Relaxed structures from a DFT study of self-trapped holes (a peroxide at charge +2) in amorphous Ga2O3

They can include metastable forms and reference structures, such as a clean host or a free molecule. Learned potentials proposed many of the starting structures, and made any amorphous part.

A periodic cell (72 Ga and 108 O atoms, charge +2), relaxed in r2SCAN:
180
Lattice="12.9476 0 0 0 12.9476 0 0 0 12.9476" pbc="T T T"
Ga 2.152 1.132 0.045
O 0.238 8.551 0.101
O 11.862 6.042 0.222
O 10.495 0.306 0.331
O 2.742 7.044 0.29
Ga 2.117 8.779 0.349
Ga 12.358 10.222 0.415
O 6.007 11.617 0.378
O 4.253 9.671 0.51
Ga 6.609 5.811 0.558
O 0.399 0.956 0.711
Ga 6.223 9.754 0.843
Ga 7.019 2.531 0.886
O 10.143 3.61 0.969
O 0.126 3.67 1.041
O 8.149 9.591 0.992
O 3.665 3.844 1.082
Ga 3.281 11.144 1.137
Ga 10.002 1.751 1.312
O 7.401 4.359 1.431
Ga 3.64 5.691 1.409
O 5.58 1.46 1.484
O 10.404 8.565 1.594
Ga 11.166 6.867 1.705
O 6.785 7.311 1.654
O 2.64 1.525 1.82
O 1.927 10.016 1.76
Ga 5.622 12.623 1.894
O 9.442 6.248 2.031
Ga 8.527 7.959 2.021
O 8.37 1.995 2.238
O 12.023 10.773 2.16
Ga 0.194 1.89 2.285
Ga 4.18 2.547 2.288
Ga 9.088 4.449 2.269
Ga 0.506 4.806 2.432
O 2.162 5.563 2.586
O 3.929 12.132 2.567
O 11.283 1.681 2.692
O 5.996 9.704 2.682
O 4.828 6.032 2.871
O 12.284 6.167 2.996
Ga 5.423 7.92 3.003
O 3.587 8.158 2.984
Ga 10.622 9.819 2.989
O 6.953 12.263 3.108
O 5.676 3.334 3.251
O 0.84 0.417 3.355
Ga 2.732 0.47 3.51
O 0.384 3.302 3.55
Ga 0.025 11.727 3.456
Ga 7.769 0.885 3.564
O 9.258 10.916 3.627
Ga 2.414 9.452 3.656
Ga 6.008 4.998 3.832
O 8.255 8.552 3.781
Ga 7.382 10.397 3.779
Ga 2.76 6.714 3.897
O 3.749 1.972 4.032
O 9.755 3.812 4.034
O 11.379 8.6 4.124
O 7.681 5.678 4.228
O 1.401 7.955 4.169
O 1.405 10.848 4.295
Ga 10.617 2.061 4.358
Ga 12.758 7.209 4.517
O 9.366 0.728 4.555
O 11.622 11.936 4.69
O 5.734 7.662 4.849
O 6.894 1.681 4.985
Ga 5.248 2.605 5.012
Ga 7.624 7.422 5.11
Ga 9.782 11.752 5.247
Ga 0.146 3.542 5.327
Ga 9.026 4.918 5.33
O 3.504 9.801 5.299
O 2.743 0.05 5.413
O 0.551 5.462 5.383
O 3.196 5.918 5.447
O 6.527 10.234 5.437
O 5.602 4.476 5.598
O 11.963 1.691 5.727
O 9.52 6.78 5.721
Ga 10.574 8.38 5.778
Ga 2.37 11.221 5.92
Ga 5.046 9.043 6.073
O 8.084 12.277 6.094
O 1.699 3.151 6.247
O 9.943 10.008 6.248
Ga 8.184 1.139 6.263
O 12.137 7.526 6.265
Ga 12.189 12.741 6.263
Ga 2.645 1.562 6.505
O 11.718 4.108 6.5
Ga 4.704 5.769 6.52
O 4.436 2.052 6.632
Ga 2.041 5.022 6.632
O 9.491 2.359 6.721
O 0.677 11.827 6.851
O 7.44 7.564 6.961
Ga 6.779 11.32 6.973
O 8.402 4.792 7.054
Ga 12.257 5.869 7.066
O 10.557 12.413 7.088
O 4.688 7.429 7.323
Ga 11.2 2.592 7.402
O 7.224 1.842 7.718
O 3.58 4.844 7.721
Ga 8.968 6.567 7.721
O 2.988 11.058 7.744
O 5.604 9.889 7.752
Ga 9.907 10.86 7.927
O 5.58 12.507 7.912
Ga 5.489 1.404 7.975
O 0.916 5.733 7.99
Ga 8.38 3.254 8.145
O 1.907 0.995 8.157
O 10.806 6.059 8.169
Ga 7.507 8.948 8.225
O 8.067 10.714 8.283
O 9.36 8.324 8.427
Ga 1.638 12.111 8.446
O 12.134 1.741 8.783
Ga 4.524 11.213 8.798
O 10.104 3.349 9.021
Ga 5.096 7.168 9.089
Ga 3.841 3.965 9.294
O 4.592 2.243 9.382
O 1.901 3.502 9.39
O 5.532 5.377 9.361
O 10.875 10.34 9.414
Ga 0.966 1.918 9.516
Ga 10.354 5.119 9.636
O 8.66 5.869 9.553
O 6.686 7.986 9.567
Ga 1.01 5.096 9.707
O 7.477 3.402 9.823
O 0.717 11.353 9.811
Ga 10.365 8.593 9.941
O 3.274 12.368 10.018
Ga 10.736 1.871 10.134
O 12.379 4.19 10.065
O 8.978 1.184 10.31
Ga 7.099 5.117 10.28
O 11.725 7.597 10.455
O 4.053 7.708 10.54
O 5.275 10.704 10.497
Ga 11.947 11.251 10.646
Ga 4.177 0.907 10.671
O 6.034 0.53 10.848
O 11.184 12.938 10.813
Ga 7.302 1.992 11.015
O 3.532 4.666 11.012
O 11.552 4.926 11.049
O 0.988 1.05 11.145
O 1.292 6.306 11.057
Ga 7.392 7.861 11.247
O 9.017 8.656 11.267
Ga 1.899 11.471 11.299
Ga 3.175 6.415 11.544
Ga 4.418 9.342 11.525
Ga 6.439 11.8 11.509
O 2.514 9.701 11.637
O 8.293 11.548 11.688
Ga 9.329 0.16 11.84
O 11.429 2.419 11.808
O 7.402 6.108 11.847
Ga 12.699 7.125 11.869
O 3.518 1.971 11.992
Ga 12.279 0.726 12.213
O 6.18 3.205 12.181
O 6.188 8.859 12.158
O 10.917 10.354 12.197
O 0.18 11.487 12.239
Ga 4.395 3.66 12.34
Ga 9.15 10.052 12.479
O 8.079 1.494 12.66
O 2.806 12.312 12.745
Ga 11.653 4.034 12.849
O 4.892 5.713 12.918

A periodic cell (72 Ga and 108 O atoms, charge +2), relaxed in HSE06:
180
Lattice="12.9476 0 0 0 12.9476 0 0 0 12.9476" pbc="T T T"
Ga 2.161 1.128 0.052
O 0.239 8.554 0.096
O 11.847 6.05 0.213
O 10.5 0.329 0.326
O 2.757 7.047 0.284
Ga 2.114 8.775 0.347
Ga 12.354 10.222 0.41
O 6.017 11.624 0.375
O 4.269 9.684 0.502
Ga 6.616 5.804 0.554
O 0.403 0.991 0.698
Ga 6.233 9.764 0.835
Ga 7.025 2.527 0.882
O 10.144 3.608 0.97
O 0.11 3.688 1.048
O 8.154 9.578 0.978
O 3.669 3.839 1.09
Ga 3.284 11.138 1.133
Ga 10.007 1.755 1.322
O 7.41 4.351 1.421
Ga 3.644 5.686 1.413
O 5.599 1.461 1.505
O 10.397 8.551 1.612
Ga 11.16 6.857 1.707
O 6.788 7.296 1.658
O 2.658 1.518 1.819
O 1.946 10.002 1.761
Ga 5.627 12.621 1.895
O 9.441 6.24 2.041
Ga 8.522 7.955 2.026
O 8.373 1.982 2.233
O 12.027 10.761 2.159
Ga 0.185 1.888 2.289
Ga 4.192 2.542 2.291
Ga 9.088 4.443 2.263
Ga 0.512 4.806 2.439
O 2.163 5.572 2.583
O 3.934 12.132 2.553
O 11.281 1.694 2.703
O 6.014 9.697 2.67
O 4.816 6.038 2.885
O 12.294 6.173 2.991
Ga 5.428 7.926 3.003
O 3.595 8.162 3
Ga 10.627 9.812 2.991
O 6.959 12.26 3.104
O 0.846 0.4 3.324
O 5.667 3.349 3.263
Ga 2.736 0.468 3.5
O 0.39 3.298 3.549
Ga 0.027 11.717 3.455
Ga 7.771 0.879 3.562
O 9.262 10.902 3.639
Ga 2.415 9.444 3.666
O 8.251 8.549 3.781
Ga 7.382 10.396 3.78
Ga 5.987 5.008 3.856
Ga 2.778 6.709 3.899
O 3.766 1.954 4.025
O 9.738 3.812 4.036
O 11.389 8.601 4.127
O 7.659 5.685 4.245
O 1.414 7.943 4.178
O 1.403 10.839 4.295
Ga 10.605 2.061 4.366
Ga 12.767 7.209 4.513
O 9.362 0.726 4.555
O 11.624 11.937 4.685
O 5.736 7.682 4.848
O 6.893 1.673 4.978
Ga 5.25 2.599 5.011
Ga 7.617 7.429 5.111
Ga 0.152 3.537 5.326
Ga 9.013 4.929 5.323
O 3.5 9.807 5.307
Ga 9.785 11.746 5.253
O 2.723 0.054 5.403
O 0.549 5.452 5.384
O 6.524 10.245 5.434
O 3.191 5.917 5.457
O 5.585 4.474 5.612
O 11.955 1.685 5.725
O 9.519 6.781 5.718
Ga 10.581 8.372 5.772
Ga 2.367 11.226 5.918
Ga 5.045 9.052 6.072
O 8.092 12.278 6.102
O 1.702 3.145 6.243
Ga 8.178 1.139 6.26
O 12.136 7.51 6.254
O 9.96 9.999 6.25
Ga 12.187 12.734 6.256
Ga 2.643 1.556 6.505
O 11.73 4.096 6.5
Ga 4.687 5.759 6.542
O 4.434 2.032 6.624
Ga 2.033 5.017 6.632
O 9.488 2.348 6.726
O 0.678 11.833 6.85
O 8.411 4.788 7.049
O 7.454 7.57 6.959
Ga 6.784 11.319 6.974
Ga 12.255 5.861 7.06
O 10.564 12.396 7.081
O 4.698 7.423 7.327
Ga 11.195 2.589 7.398
O 7.216 1.852 7.707
O 3.564 4.837 7.733
Ga 8.972 6.567 7.714
O 5.603 9.894 7.747
O 2.992 11.075 7.743
Ga 9.914 10.849 7.924
O 5.591 12.507 7.917
Ga 5.488 1.402 7.972
O 0.907 5.723 7.988
Ga 8.377 3.254 8.141
O 1.896 0.994 8.156
O 10.804 6.051 8.163
Ga 7.516 8.942 8.226
O 8.075 10.702 8.269
O 9.364 8.318 8.432
Ga 1.636 12.111 8.446
O 12.125 1.753 8.785
Ga 4.528 11.219 8.797
O 10.099 3.348 9.016
Ga 5.098 7.174 9.093
Ga 3.82 3.957 9.303
O 4.58 2.239 9.373
O 1.887 3.506 9.41
O 5.53 5.387 9.36
O 10.877 10.344 9.418
Ga 0.958 1.919 9.512
O 8.656 5.864 9.542
Ga 10.342 5.113 9.624
O 6.686 7.994 9.567
Ga 0.998 5.101 9.708
O 7.475 3.404 9.823
O 0.719 11.358 9.813
Ga 10.368 8.599 9.942
O 3.278 12.37 10.023
Ga 10.734 1.878 10.134
O 12.367 4.212 10.084
O 8.983 1.193 10.318
Ga 7.096 5.122 10.266
O 11.727 7.611 10.461
O 4.055 7.71 10.544
O 5.274 10.71 10.5
Ga 11.948 11.262 10.649
Ga 4.176 0.91 10.669
O 6.032 0.536 10.847
O 11.187 12.945 10.82
Ga 7.3 1.996 11.016
O 3.54 4.67 11.017
O 11.536 4.919 11.034
O 0.982 1.055 11.136
O 1.289 6.309 11.055
Ga 7.393 7.864 11.245
O 9.013 8.664 11.257
Ga 1.897 11.467 11.3
Ga 3.168 6.417 11.539
Ga 4.423 9.345 11.528
Ga 6.44 11.809 11.507
O 2.522 9.704 11.647
O 8.294 11.56 11.694
Ga 9.33 0.172 11.846
O 11.428 2.434 11.8
O 7.39 6.11 11.835
Ga 12.695 7.131 11.869
O 3.516 1.969 11.991
Ga 12.284 0.753 12.202
O 6.172 3.194 12.187
O 6.192 8.861 12.155
O 10.913 10.357 12.201
O 0.18 11.477 12.235
Ga 4.393 3.661 12.348
Ga 9.146 10.057 12.469
O 8.075 1.497 12.654
O 2.792 12.307 12.749
Ga 11.647 4.045 12.849
O 4.898 5.696 12.933

A periodic cell (72 Ga and 108 O atoms), relaxed in r2SCAN:
180
Lattice="12.9476 0 0 0 12.9476 0 0 0 12.9476" pbc="T T T"
O 4.801 5.792 0.017
Ga 2.151 1.084 0.068
O 8.125 1.817 0.06
O 11.952 6.049 0.143
O 10.494 0.315 0.19
O 2.625 7.011 0.243
Ga 2.049 8.763 0.206
Ga 12.219 10.122 0.398
O 6.078 11.587 0.416
Ga 6.538 5.83 0.509
O 4.301 9.654 0.513
O 10.152 3.796 0.632
O 0.397 0.943 0.712
Ga 9.825 1.889 0.939
Ga 6.232 9.733 0.87
O 0.165 3.687 1.026
O 8.226 9.545 1.043
O 3.589 3.856 1.101
Ga 3.271 11.078 1.156
Ga 6.948 2.714 1.287
Ga 3.559 5.71 1.436
O 10.904 8.875 1.355
O 5.575 1.38 1.496
O 7.508 4.578 1.459
Ga 11.338 7.094 1.539
O 9.534 6.614 1.692
O 6.669 7.324 1.658
O 1.898 9.918 1.677
O 2.722 1.446 1.798
Ga 9.288 4.796 1.94
Ga 5.611 12.572 1.932
Ga 8.366 7.971 2.066
O 12.086 10.959 2.096
Ga 12.945 1.943 2.221
Ga 4.195 2.518 2.238
O 11.09 1.866 2.413
O 8.429 2.064 2.496
Ga 0.459 4.799 2.459
O 2.116 5.571 2.635
O 3.916 12.066 2.59
O 6.032 9.676 2.707
O 4.744 6.009 2.945
O 12.322 6.264 2.873
O 5.816 3.318 2.996
Ga 5.383 7.915 3.04
O 3.557 8.139 2.982
Ga 10.76 9.934 2.966
O 6.989 12.159 3.068
O 0.794 0.555 3.352
Ga 0.091 11.827 3.392
Ga 2.704 0.513 3.49
O 0.298 3.28 3.535
O 9.966 4.368 3.587
Ga 2.384 9.431 3.609
O 9.311 10.887 3.625
Ga 7.8 0.712 3.673
Ga 9.939 2.42 3.767
Ga 5.991 4.936 3.781
O 8.252 8.511 3.819
Ga 7.446 10.37 3.798
Ga 2.755 6.701 3.947
O 3.775 2.037 3.997
O 11.332 8.547 4.016
O 1.543 10.956 4.149
O 1.39 7.964 4.225
O 7.584 5.657 4.306
O 9.519 0.614 4.395
Ga 12.733 7.176 4.478
O 11.744 11.757 4.69
O 5.736 7.731 4.868
O 6.722 1.43 4.986
Ga 5.233 2.501 5.059
Ga 7.611 7.354 5.16
Ga 9.865 11.847 5.224
O 9.022 2.894 5.32
Ga 0.065 3.288 5.33
Ga 8.971 4.748 5.285
O 3.539 9.787 5.279
O 2.716 0.086 5.379
O 0.444 5.372 5.376
O 5.428 4.386 5.495
O 3.099 5.935 5.535
O 6.607 10.333 5.462
O 9.464 6.735 5.71
Ga 10.506 8.316 5.672
Ga 2.472 11.221 5.865
O 12.36 1.453 6.022
Ga 5.101 9.094 6.085
O 9.918 9.962 6.15
O 1.701 3.123 6.206
O 12.062 7.441 6.192
O 8.221 12.49 6.165
Ga 12.371 12.547 6.249
Ga 8.289 1.431 6.297
O 11.607 3.893 6.432
Ga 2.592 1.54 6.538
Ga 1.92 4.966 6.639
Ga 4.628 5.691 6.568
O 4.38 1.986 6.671
O 0.835 11.578 6.846
Ga 12.132 5.703 6.927
O 7.415 7.543 6.995
Ga 6.938 11.453 6.966
O 10.756 12.246 7.089
O 8.457 4.769 7.159
Ga 11.311 2.279 7.322
O 4.669 7.406 7.305
O 7.128 2.229 7.56
O 9.595 1.869 7.696
Ga 8.989 6.51 7.724
O 5.691 9.937 7.737
O 3.198 11.145 7.698
O 3.477 4.786 7.766
Ga 10.016 10.721 7.849
Ga 5.555 1.496 7.991
O 0.704 5.472 8.019
O 5.772 12.593 8.02
O 10.814 6.027 8.13
O 1.818 0.936 8.161
Ga 7.531 8.985 8.17
O 9.39 8.356 8.342
O 8.173 10.731 8.255
Ga 8.508 3.306 8.38
Ga 1.765 12.029 8.431
Ga 4.675 11.271 8.81
O 12.131 2.03 8.988
Ga 5.152 7.201 9.058
Ga 3.682 3.888 9.328
O 5.625 5.442 9.265
O 4.546 2.232 9.397
O 11.024 10.2 9.356
O 9.994 3.728 9.547
Ga 0.933 1.8 9.586
O 1.78 3.439 9.605
O 6.669 8.133 9.558
O 8.716 6.087 9.65
Ga 0.766 4.973 9.791
O 0.818 11.274 9.775
Ga 10.584 5.476 9.862
Ga 10.306 8.562 9.899
O 7.392 3.392 9.976
O 3.348 12.389 10.029
Ga 10.666 2.158 10.21
Ga 7.176 5.177 10.206
O 11.363 7.242 10.523
O 5.352 10.753 10.523
O 8.996 1.298 10.571
O 4.133 7.722 10.556
Ga 12.043 11.185 10.584
Ga 4.238 0.917 10.72
O 11.261 12.864 10.671
O 12.15 4.801 10.805
O 1.373 6.388 10.856
O 6.091 0.629 11.042
O 3.609 4.675 11.003
O 1.04 0.854 11.165
Ga 7.406 7.857 11.191
Ga 7.353 2.129 11.342
O 9.02 8.664 11.252
Ga 1.919 11.504 11.308
Ga 3.208 6.425 11.51
Ga 4.49 9.362 11.525
O 2.592 9.73 11.593
Ga 6.473 11.851 11.566
Ga 9.583 12.845 11.591
Ga 12.754 7.007 11.718
O 8.309 11.508 11.668
O 11.591 2.396 11.81
O 7.322 6.136 11.825
O 3.477 1.976 11.997
O 10.86 10.457 12.093
Ga 12.284 0.633 12.205
O 6.267 8.893 12.165
O 0.176 11.398 12.218
O 6.134 3.282 12.44
Ga 4.352 3.652 12.377
Ga 9.155 10.009 12.49
Ga 11.824 4.09 12.682
O 0.221 8.554 12.74
O 2.829 12.276 12.776

A periodic cell (72 Ga and 108 O atoms, charge +1, net moment 1 μB), relaxed in r2SCAN:
180
Lattice="12.9476 0 0 0 12.9476 0 0 0 12.9476" pbc="T T T"
Ga 2.142 1.152 0.04
O 4.915 5.676 0.008
O 11.906 6.086 0.12
O 2.758 7.044 0.236
O 10.529 0.353 0.347
Ga 2.154 8.788 0.309
Ga 12.374 10.216 0.405
O 5.991 11.612 0.385
O 4.222 9.677 0.51
Ga 6.639 5.783 0.565
O 0.379 0.995 0.704
Ga 7.033 2.507 0.921
O 0.049 3.715 0.894
Ga 6.209 9.758 0.859
O 10.227 3.523 1.037
O 8.143 9.575 1.001
O 3.629 3.834 1.088
Ga 3.247 11.149 1.143
Ga 10.063 1.726 1.448
O 7.437 4.338 1.43
Ga 3.634 5.692 1.397
O 5.583 1.44 1.522
Ga 11.17 6.851 1.623
O 10.415 8.559 1.568
O 6.782 7.284 1.668
O 1.897 9.997 1.737
O 2.675 1.487 1.808
Ga 5.602 12.603 1.908
O 9.453 6.245 1.98
Ga 8.527 7.934 2.02
O 8.359 1.924 2.241
Ga 9.149 4.435 2.215
O 12.033 10.744 2.155
Ga 0.148 1.862 2.308
Ga 4.179 2.544 2.286
Ga 0.489 4.79 2.289
O 2.134 5.589 2.533
O 3.919 12.099 2.584
O 5.99 9.674 2.69
O 11.295 1.646 2.847
O 4.799 6.017 2.898
O 12.293 6.161 2.917
Ga 5.416 7.894 3.013
O 3.577 8.14 2.979
Ga 10.642 9.773 2.99
O 6.932 12.196 3.107
O 5.68 3.337 3.248
O 0.853 0.383 3.328
Ga 2.736 0.463 3.501
Ga 7.766 0.805 3.55
O 0.469 3.308 3.461
Ga 0.035 11.7 3.453
O 9.273 10.863 3.619
Ga 2.411 9.423 3.657
Ga 6.003 4.998 3.848
O 8.263 8.515 3.785
Ga 7.399 10.35 3.775
Ga 2.743 6.68 3.893
O 3.748 1.972 4.033
O 9.738 3.835 3.968
O 11.383 8.555 4.128
O 7.664 5.68 4.249
O 1.392 7.935 4.176
O 1.432 10.838 4.283
O 9.38 0.581 4.438
Ga 10.528 2.054 4.514
Ga 12.755 7.142 4.493
O 11.661 11.873 4.714
O 5.747 7.672 4.856
O 6.889 1.628 4.965
Ga 5.262 2.592 4.998
Ga 7.635 7.394 5.13
Ga 0.182 3.511 5.248
Ga 9.806 11.747 5.216
Ga 9.03 4.876 5.305
O 0.578 5.438 5.329
O 3.521 9.792 5.299
O 2.758 0.047 5.404
O 6.576 10.232 5.449
O 3.187 5.923 5.466
O 5.58 4.465 5.607
O 12.085 1.648 5.743
O 9.543 6.737 5.737
Ga 10.586 8.346 5.79
Ga 2.398 11.216 5.913
Ga 5.069 9.05 6.078
Ga 8.209 1.174 6.235
O 1.726 3.141 6.213
O 9.982 10.001 6.24
O 8.141 12.3 6.161
O 9.626 2.361 6.276
O 12.14 7.462 6.258
Ga 12.247 12.737 6.257
O 11.711 4.085 6.374
Ga 2.68 1.563 6.493
Ga 4.689 5.755 6.549
O 4.483 2.029 6.629
Ga 2.011 5.012 6.633
O 0.723 11.798 6.854
O 8.39 4.752 7.025
O 7.47 7.522 6.978
Ga 6.829 11.319 6.992
Ga 12.201 5.799 7.054
O 10.618 12.426 7.106
O 4.692 7.44 7.312
Ga 11.2 2.598 7.351
O 7.321 1.921 7.7
O 3.546 4.835 7.74
O 5.626 9.92 7.744
O 3.045 11.081 7.738
Ga 9.035 6.471 7.75
Ga 9.962 10.873 7.904
O 5.66 12.546 7.941
Ga 5.567 1.447 7.983
O 0.834 5.603 7.999
O 1.953 1.003 8.154
O 10.819 5.925 8.23
Ga 7.598 8.915 8.2
Ga 8.365 3.369 8.26
O 8.129 10.685 8.289
O 9.435 8.291 8.387
Ga 1.685 12.117 8.441
O 12.186 1.775 8.771
O 10.101 3.166 8.812
Ga 4.574 11.244 8.794
Ga 5.145 7.203 9.069
Ga 3.753 3.952 9.312
O 5.584 5.426 9.316
O 4.596 2.266 9.366
O 10.944 10.324 9.401
Ga 0.964 1.881 9.513
O 1.832 3.502 9.503
O 8.709 5.869 9.539
O 6.71 8.057 9.562
Ga 0.83 5.042 9.765
O 0.731 11.375 9.797
O 7.447 3.439 9.885
Ga 10.319 8.654 9.946
Ga 10.689 1.859 10.042
O 3.283 12.386 10.016
Ga 10.619 5.596 10.06
O 8.936 1.179 10.332
Ga 7.144 5.195 10.265
O 11.446 7.37 10.535
O 4.106 7.747 10.522
O 5.302 10.741 10.498
O 12.21 4.711 10.588
Ga 4.176 0.932 10.663
Ga 11.968 11.287 10.654
O 6.021 0.546 10.844
O 11.167 12.94 10.808
O 1.349 6.459 10.898
O 3.57 4.702 11.009
Ga 7.285 2.008 11.052
O 0.996 1.019 11.152
O 8.977 8.735 11.242
Ga 7.369 7.908 11.254
Ga 1.905 11.504 11.292
Ga 3.169 6.458 11.469
Ga 4.427 9.383 11.507
Ga 6.456 11.833 11.529
O 2.532 9.729 11.596
O 11.403 2.428 11.677
O 8.306 11.577 11.735
O 10.051 5.11 11.84
O 7.339 6.17 11.84
Ga 12.776 7.123 11.797
Ga 9.323 0.213 11.883
O 3.503 2 11.975
Ga 12.254 0.805 12.191
O 6.17 3.182 12.233
O 6.173 8.899 12.17
O 10.929 10.321 12.181
O 0.191 11.478 12.233
Ga 4.404 3.69 12.357
Ga 9.155 10.078 12.509
Ga 11.566 4.084 12.611
O 8.022 1.439 12.676
O 2.8 12.325 12.752
O 0.269 8.572 12.932

A periodic cell (72 Ga and 108 O atoms), relaxed in r2SCAN:
180
Lattice="12.9476 0 0 0 12.9476 0 0 0 12.9476" pbc="T T T"
Ga 2.159 1.11 0.016
O 11.967 5.994 0.222
O 2.773 7.05 0.24
Ga 2.045 8.742 0.228
O 10.538 0.39 0.327
Ga 12.346 10.135 0.373
O 6.038 11.626 0.369
O 4.283 9.685 0.494
Ga 6.625 5.8 0.557
O 0.402 0.915 0.684
Ga 6.228 9.761 0.84
Ga 7.037 2.512 0.903
O 12.921 3.603 0.971
O 8.162 9.576 0.985
O 10.187 3.53 1.054
O 3.641 3.838 1.078
Ga 3.245 11.098 1.113
Ga 10.044 1.735 1.44
O 7.4 4.351 1.444
Ga 3.618 5.695 1.391
O 5.587 1.438 1.503
Ga 11.182 6.841 1.631
O 10.438 8.552 1.581
O 6.779 7.296 1.661
O 1.893 9.942 1.681
O 2.699 1.477 1.77
Ga 5.585 12.596 1.882
O 9.443 6.253 1.953
Ga 8.534 7.941 2.003
O 12.042 10.721 2.128
Ga 0.114 1.944 2.212
O 8.341 1.926 2.235
Ga 9.118 4.454 2.215
Ga 4.183 2.536 2.267
Ga 0.438 4.785 2.279
O 2.1 5.587 2.511
O 3.9 12.084 2.549
O 5.996 9.67 2.676
O 11.285 1.643 2.828
O 4.803 6.012 2.869
O 12.258 6.144 2.968
Ga 5.402 7.895 2.996
O 3.561 8.125 2.987
Ga 10.664 9.764 3.002
O 6.915 12.189 3.092
O 5.676 3.326 3.237
O 0.829 0.433 3.288
Ga 0.031 11.742 3.388
Ga 2.706 0.47 3.462
Ga 7.749 0.796 3.527
O 0.465 3.314 3.479
Ga 2.383 9.417 3.619
O 9.275 10.856 3.598
Ga 6.005 4.993 3.815
O 8.266 8.511 3.773
Ga 7.4 10.347 3.757
Ga 2.691 6.677 3.88
O 3.738 1.968 4.01
O 9.728 3.842 3.953
O 7.664 5.676 4.234
O 1.357 7.945 4.171
O 11.378 8.553 4.167
O 1.444 10.873 4.213
O 9.371 0.576 4.412
Ga 10.528 2.053 4.487
Ga 12.735 7.125 4.531
O 11.663 11.869 4.672
O 5.738 7.67 4.841
O 6.875 1.616 4.945
Ga 5.251 2.589 4.978
Ga 7.628 7.392 5.109
Ga 0.187 3.536 5.246
Ga 9.806 11.746 5.19
Ga 9.028 4.869 5.3
O 0.589 5.452 5.338
O 3.505 9.789 5.273
O 2.739 0.057 5.375
O 3.174 5.931 5.446
O 6.574 10.232 5.429
O 5.572 4.469 5.579
O 12.08 1.637 5.74
O 9.54 6.722 5.739
Ga 10.572 8.342 5.828
Ga 2.395 11.222 5.873
Ga 5.061 9.059 6.059
O 8.142 12.294 6.14
Ga 8.214 1.168 6.197
O 9.623 2.366 6.229
O 1.728 3.152 6.214
O 9.983 10.018 6.221
Ga 12.251 12.726 6.216
O 12.115 7.439 6.304
O 11.715 4.085 6.378
Ga 2.673 1.567 6.472
Ga 4.685 5.773 6.505
O 4.48 2.027 6.609
Ga 2.01 5.021 6.637
O 0.718 11.774 6.819
O 8.367 4.747 7.011
O 7.465 7.533 6.951
Ga 6.824 11.32 6.974
Ga 12.171 5.782 7.122
O 10.625 12.432 7.078
Ga 11.208 2.569 7.325
O 4.694 7.441 7.299
O 7.325 1.901 7.664
O 3.561 4.854 7.723
Ga 9.021 6.464 7.744
O 5.611 9.938 7.714
O 3.046 11.089 7.704
Ga 9.967 10.885 7.888
O 5.66 12.549 7.922
Ga 5.57 1.447 7.961
O 0.836 5.595 8.007
O 1.94 0.993 8.123
Ga 8.353 3.351 8.228
Ga 7.622 8.916 8.174
O 10.781 5.868 8.29
O 9.475 8.308 8.312
O 8.131 10.69 8.269
Ga 1.679 12.109 8.409
O 10.089 3.138 8.746
O 12.204 1.823 8.785
Ga 4.569 11.25 8.779
Ga 5.16 7.191 9.053
O 4.604 2.271 9.339
Ga 3.836 3.995 9.302
O 5.57 5.409 9.359
O 10.954 10.324 9.376
Ga 0.989 1.883 9.506
O 1.873 3.496 9.484
O 8.605 6.005 9.516
O 6.689 8.105 9.524
O 7.397 3.422 9.821
Ga 0.926 5.057 9.783
O 0.737 11.364 9.769
Ga 10.321 8.648 9.909
O 3.302 12.386 9.983
Ga 10.699 1.956 10.065
Ga 10.53 5.557 10.133
O 8.972 1.218 10.335
Ga 7.176 5.162 10.296
O 4.157 7.748 10.526
O 5.307 10.752 10.486
Ga 4.193 0.933 10.634
O 11.351 7.357 10.593
Ga 11.972 11.272 10.648
O 12.343 4.969 10.733
O 6.042 0.563 10.818
O 11.184 12.93 10.807
O 1.458 6.52 10.853
Ga 7.32 2.028 11.043
O 3.566 4.681 11.015
O 1.052 0.965 11.123
Ga 7.375 7.895 11.198
O 8.946 8.785 11.164
Ga 1.906 11.489 11.267
O 9.908 4.639 11.54
Ga 3.244 6.457 11.487
Ga 4.455 9.382 11.51
Ga 6.463 11.848 11.508
O 11.562 2.439 11.629
O 2.552 9.717 11.588
Ga 12.742 6.89 11.732
O 8.314 11.598 11.698
O 7.336 6.183 11.844
Ga 9.353 0.216 11.859
O 3.529 1.977 11.969
O 6.216 8.909 12.143
Ga 12.29 0.799 12.162
O 6.186 3.203 12.215
O 10.903 10.335 12.17
O 0.206 11.391 12.208
Ga 4.407 3.671 12.348
Ga 9.132 10.085 12.465
Ga 11.391 4.119 12.559
O 8.023 1.432 12.668
O 2.82 12.291 12.725
O 4.901 5.692 12.936
O 0.204 8.482 12.873
